Relaxed point defects in HfTiC2 (R-3m)

Each is one defect in a periodic cell, named by the atoms that it adds and removes. Nearby atoms may have rearranged, and its site needn't be the most stable one. Unless it was free, the lattice is the bulk crystal's, which may come from another functional.

Cu in place of one Hf atom (C30CuHf14Ti15, net moment 0.8 μB), relaxed in r2SCAN:
60
Lattice="-3.1819 -7.3482 5.1711 -7.9547 0.9185 5.1711 -7.9547 -0.9185 -5.1711" pbc="T T T"
Ti -9.517 -1.821 -2.599
Ti -6.388 -1.824 -2.598
C -7.951 -0.916 -1.363
C -9.542 -3.683 -1.347
C -11.142 -0.914 -1.348
C -4.76 -0.912 -1.348
Cu -11.132 -8.264 0.001
Hf -12.707 -5.537 0.002
Hf -9.567 -5.545 0.006
Hf -11.136 -2.758 -0.005
Hf -7.956 -2.759 0.01
Hf -14.331 -2.726 0.001
Hf -4.768 -2.75 -0.01
Hf -12.769 0 0.004
C -11.136 -4.61 1.349
C -9.55 -1.84 1.349
C -12.722 -7.35 1.379
C -9.546 -7.349 1.377
C -14.312 -4.59 1.357
C -7.953 -4.593 1.361
C -4.766 -4.582 1.353
C -15.907 -1.832 1.38
C -12.739 -1.826 1.352
C -6.352 -1.836 1.35
C -3.161 -1.827 1.355
Ti -11.135 -6.455 2.574
Ti -14.318 -6.432 2.591
Ti -7.945 -6.426 2.591
Ti -15.911 -3.672 2.595
Ti -12.736 -3.681 2.588
Ti -9.541 -3.672 2.587
Ti -6.346 -3.662 2.586
Ti -3.171 -3.672 2.58
Ti -11.138 -0.918 2.582
Ti -7.947 -0.888 2.601
Ti -4.765 -0.911 2.584
C -15.922 -5.516 3.819
C -12.731 -5.508 3.824
C -9.533 -5.504 3.824
C -6.344 -5.517 3.823
C -3.176 -5.511 3.794
C -14.317 -2.761 3.821
C -11.131 -2.751 3.813
C -4.772 -2.754 3.817
C -7.947 -2.733 3.826
C -9.537 0.005 3.796
C -6.36 0.005 3.795
Hf -12.735 -7.346 5.174
Hf -9.53 -7.345 5.171
Hf -6.314 -7.343 5.17
Hf -14.315 -4.594 5.185
Hf -11.127 -4.584 5.164
Hf -7.946 -4.586 5.179
Hf -9.516 -1.798 5.168
C -14.324 -6.432 6.522
C -11.132 -6.428 6.538
C -7.941 -6.43 6.523
C -9.541 -3.661 6.521
Ti -12.694 -5.52 7.774
Ti -9.565 -5.523 7.771

Cu in place of one Ti atom (C30CuHf15Ti14), relaxed in r2SCAN:
60
Lattice="-3.1819 -7.3482 5.1711 -7.9547 0.9185 5.1711 -7.9547 -0.9185 -5.1711" pbc="T T T"
Ti -9.547 -1.836 -2.584
Ti -6.363 -1.839 -2.587
C -9.543 -3.673 -1.355
C -11.129 -0.915 -1.353
C -4.78 -0.917 -1.351
C -7.956 -0.921 -1.333
Hf -9.546 -5.511 0
Hf -11.141 -2.76 -0.001
Hf -4.771 -2.756 -0.002
Hf -7.956 -2.749 0.019
Hf -9.537 -0.004 0.023
Hf -6.374 -0.006 0.024
Hf -3.184 0.001 0.002
C -14.315 -4.59 1.35
C -15.908 -1.834 1.333
C -12.724 -7.349 1.354
C -9.548 -7.349 1.355
C -11.141 -4.597 1.353
C -7.956 -4.586 1.361
C -4.772 -4.592 1.352
C -9.581 -1.857 1.358
C -6.332 -1.852 1.357
C -12.735 -1.84 1.353
C -3.174 -1.839 1.351
Ti -14.304 -6.428 2.595
Ti -11.136 -6.434 2.585
Ti -7.968 -6.435 2.593
Ti -15.91 -3.67 2.586
Ti -12.742 -3.676 2.576
Ti -9.544 -3.681 2.582
Ti -6.365 -3.683 2.583
Ti -3.168 -3.668 2.578
Ti -11.14 -0.915 2.582
Cu -7.955 -0.919 2.586
Ti -4.769 -0.923 2.589
C -15.905 -5.507 3.819
C -12.731 -5.513 3.821
C -9.548 -5.518 3.821
C -6.364 -5.512 3.819
C -3.18 -5.518 3.81
C -14.322 -2.754 3.817
C -11.14 -2.758 3.826
C -7.956 -2.793 3.818
C -4.769 -2.747 3.817
C -9.578 0.015 3.814
C -6.328 0.02 3.813
Hf -9.535 -1.831 5.147
Hf -6.373 -1.833 5.148
Hf -15.905 -7.344 5.172
Hf -14.318 -4.59 5.169
Hf -11.136 -4.59 5.167
Hf -7.955 -4.596 5.175
Hf -4.774 -4.596 5.173
Hf -7.954 0.912 5.152
C -14.322 -6.439 6.525
C -11.135 -6.392 6.525
C -7.951 -6.427 6.516
C -9.544 -3.668 6.522
Ti -12.726 -5.502 7.759
Ti -9.547 -5.504 7.76

Cu in place of one C atom (C29CuHf15Ti15), relaxed in r2SCAN:
60
Lattice="-3.1819 -7.3482 5.1711 -7.9547 0.9185 5.1711 -7.9547 -0.9185 -5.1711" pbc="T T T"
Hf -7.954 -0.919 -5.09
Ti -9.79 -1.983 -2.67
Cu -7.96 -0.919 -1.777
C -11.142 -0.927 -1.353
C -4.76 -0.925 -1.352
C -9.552 -3.671 -1.346
Hf -9.534 -5.513 -0.015
Hf -4.787 -2.768 -0.003
Hf -11.114 -2.745 -0.027
Hf -7.948 -2.823 0.08
C -11.131 -4.556 1.341
C -7.945 -4.573 1.348
C -12.694 -1.85 1.344
C -3.212 -1.856 1.346
C -12.727 -7.35 1.4
C -9.537 -7.343 1.398
C -14.316 -4.593 1.36
C -4.768 -4.59 1.37
C -15.906 -1.831 1.408
C -9.535 -1.83 1.352
C -6.364 -1.826 1.354
Ti -11.119 -6.141 2.514
Ti -14.07 -1.051 2.505
Ti -14.284 -6.422 2.597
Ti -7.98 -6.439 2.61
Ti -15.903 -3.661 2.587
Ti -12.725 -3.672 2.593
Ti -6.351 -3.689 2.603
Ti -3.209 -3.732 2.585
Ti -9.519 -3.628 2.613
Ti -11.085 -0.924 2.613
Ti -7.943 -0.894 2.6
Ti -4.821 -0.922 2.604
C -15.912 -5.515 3.832
C -12.718 -5.491 3.819
C -9.545 -5.498 3.816
C -6.356 -5.514 3.827
C -3.177 -5.513 3.827
C -14.294 -2.76 3.818
C -7.955 -2.755 3.833
C -4.79 -2.761 3.825
C -11.111 -2.74 3.825
C -9.541 0.008 3.836
C -6.362 0 3.833
Hf -15.906 -7.335 5.153
Hf -6.359 -7.338 5.162
Hf -14.319 -4.595 5.187
Hf -11.131 -4.588 5.191
Hf -7.941 -4.577 5.196
Hf -4.781 -4.583 5.165
Hf -9.542 -1.851 5.161
Hf -6.36 -1.847 5.154
Hf -12.777 -7.303 5.258
Hf -9.484 -7.307 5.259
C -14.294 -6.432 6.518
C -11.133 -6.437 6.527
C -7.969 -6.433 6.518
C -9.545 -3.679 6.538
Ti -12.729 -5.509 7.792
Ti -9.542 -5.49 7.787
